Relaxed structures: NaSbO3/Ba0.5Sr0.5Ti0.25Ge0.75O3 on SrTiO3(001)

Each layer is strained to the substrate's lattice, and an alloy is one ordered cell. In a superlattice, the layers' middles were held while the interfaces relaxed.

Bulk Ba0.5Sr0.5Ti0.25Ge0.75O3, strained in its (001) plane, started from a⁻a⁻c⁻ tilts (Ba0.5Sr0.5Ti0.25Ge0.75O3), relaxed in r2SCAN:
{"group": "Pmmm", "cell": {"a": 5.524, "b": 5.524, "c": 7.715}, "sites": [["Ba", "2s", 0.5, 0, 0.2526], ["Ge", "1c", 0, 0, 0.5], ["Ge", "1f", 0.5, 0.5, 0], ["Ge", "1h", 0.5, 0.5, 0.5], ["O", "2q", 0, 0, 0.2557], ["O", "2t", 0.5, 0.5, 0.2526], ["O", "4y", 0.2498, 0.2587, 0], ["O", "4z", 0.244, 0.2566, 0.5], ["Sr", "2r", 0, 0.5, 0.254], ["Ti", "1a", 0, 0, 0]]}

A superlattice of the two layers (5 Ba, 8 Ge, 13 Na, 72 O, 13 Sb, 6 Sr and 3 Ti atoms), relaxed in r2SCAN:
120
Lattice="5.524 0 0 0 5.524 0 -0.0002 0 46.0272" pbc="T T T"
O 4.178 1.381 0.17
O 4.219 4.095 0.172
Sr 0.002 2.761 2.022
O 2.629 2.759 1.969
O 0.068 5.518 2.014
Ba 2.754 5.521 1.981
O 4.158 1.428 3.846
O 4.155 4.092 3.846
O 1.351 1.424 3.919
Ge 2.746 2.761 3.909
O 1.348 4.093 3.92
Ge 0.007 5.523 3.858
O 5.504 5.523 5.739
Ba 2.763 0 5.781
O 2.786 2.761 5.795
Sr 5.514 2.762 5.778
Ti 0 0 7.715
O 1.38 1.429 7.715
O 4.144 1.429 7.715
Ge 2.762 2.762 7.715
O 1.38 4.095 7.715
O 4.144 4.095 7.715
O 0 0 9.688
Ba 2.762 0 9.664
Sr 0 2.762 9.675
O 2.762 2.762 9.665
Ge 0 0 11.573
O 1.348 1.417 11.573
O 4.176 1.417 11.573
Ge 2.762 2.762 11.573
O 1.348 4.107 11.573
O 4.176 4.107 11.573
O 0 0 13.458
Ba 2.762 0 13.482
Sr 0 2.762 13.471
O 2.762 2.762 13.482
Ti 0.007 0 15.437
O 1.374 1.43 15.415
Ge 2.757 2.763 15.429
O 1.375 4.096 15.409
O 4.137 4.093 15.447
O 4.138 1.434 15.452
Ba 2.758 0.002 17.401
Sr 0.006 2.769 17.363
O 2.668 2.771 17.383
O 0.047 5.512 17.4
O 4.196 1.436 19.169
O 4.183 4.11 19.21
Ge 5.512 0.018 19.294
Ge 2.782 2.767 19.278
O 1.362 1.395 19.376
O 1.382 4.136 19.403
Na 2.779 0.047 20.939
Sr 5.523 2.804 21.014
O 5.21 0.025 21.179
O 2.996 2.645 21.175
O 1.613 4.367 22.768
O 1.127 1.626 22.927
Sb 2.753 2.751 23.111
Sb 0.013 5.516 23.112
O 4.404 3.884 23.328
O 3.926 1.162 23.426
O 0.461 0.055 25.031
Na 5.501 2.58 25.026
O 2.319 2.922 25.029
Na 2.792 5.352 25.022
O 3.928 1.172 26.589
O 4.367 3.93 26.604
Sb 2.77 2.765 26.941
Sb 0 5.519 26.943
O 1.164 1.59 27.254
O 1.6 4.349 27.293
Na 0.047 2.945 28.847
O 5.035 5.412 28.85
Na 2.719 0.188 28.856
O 3.252 2.636 28.85
O 1.167 1.585 30.414
O 1.594 4.347 30.414
Sb 0 0 30.76
Sb 2.762 2.762 30.76
O 3.929 1.177 31.105
O 4.356 3.939 31.105
O 0.491 0.118 32.668
Na 5.479 2.575 32.668
O 2.271 2.88 32.668
Na 2.806 5.337 32.668
O 3.929 1.177 34.231
O 4.356 3.939 34.231
Sb 0 0 34.576
Sb 2.762 2.762 34.576
O 1.167 1.585 34.922
O 1.594 4.347 34.922
Na 2.717 0.187 36.485
O 3.253 2.644 36.485
Na 0.044 2.949 36.485
O 5.033 5.406 36.485
O 1.171 1.583 38.032
O 1.591 4.345 38.031
Sb 0.002 0.002 38.386
Sb 2.761 2.765 38.382
O 3.932 1.183 38.732
O 4.354 3.944 38.731
O 0.502 0.123 40.282
Na 5.475 2.578 40.296
O 2.26 2.888 40.276
Na 2.812 5.339 40.291
O 3.928 1.177 41.847
O 4.355 3.946 41.852
Sb 0.006 0.002 42.184
Sb 2.756 2.762 42.172
O 1.161 1.602 42.523
O 1.603 4.358 42.527
Na 2.74 0.118 44.132
O 3.208 2.678 44.065
O 5.167 5.477 44.102
Na 0.034 2.878 44.177
Ti 5.493 0.012 45.933
O 1.38 1.394 45.887
O 1.425 4.167 45.868
Sb 2.789 2.768 45.972
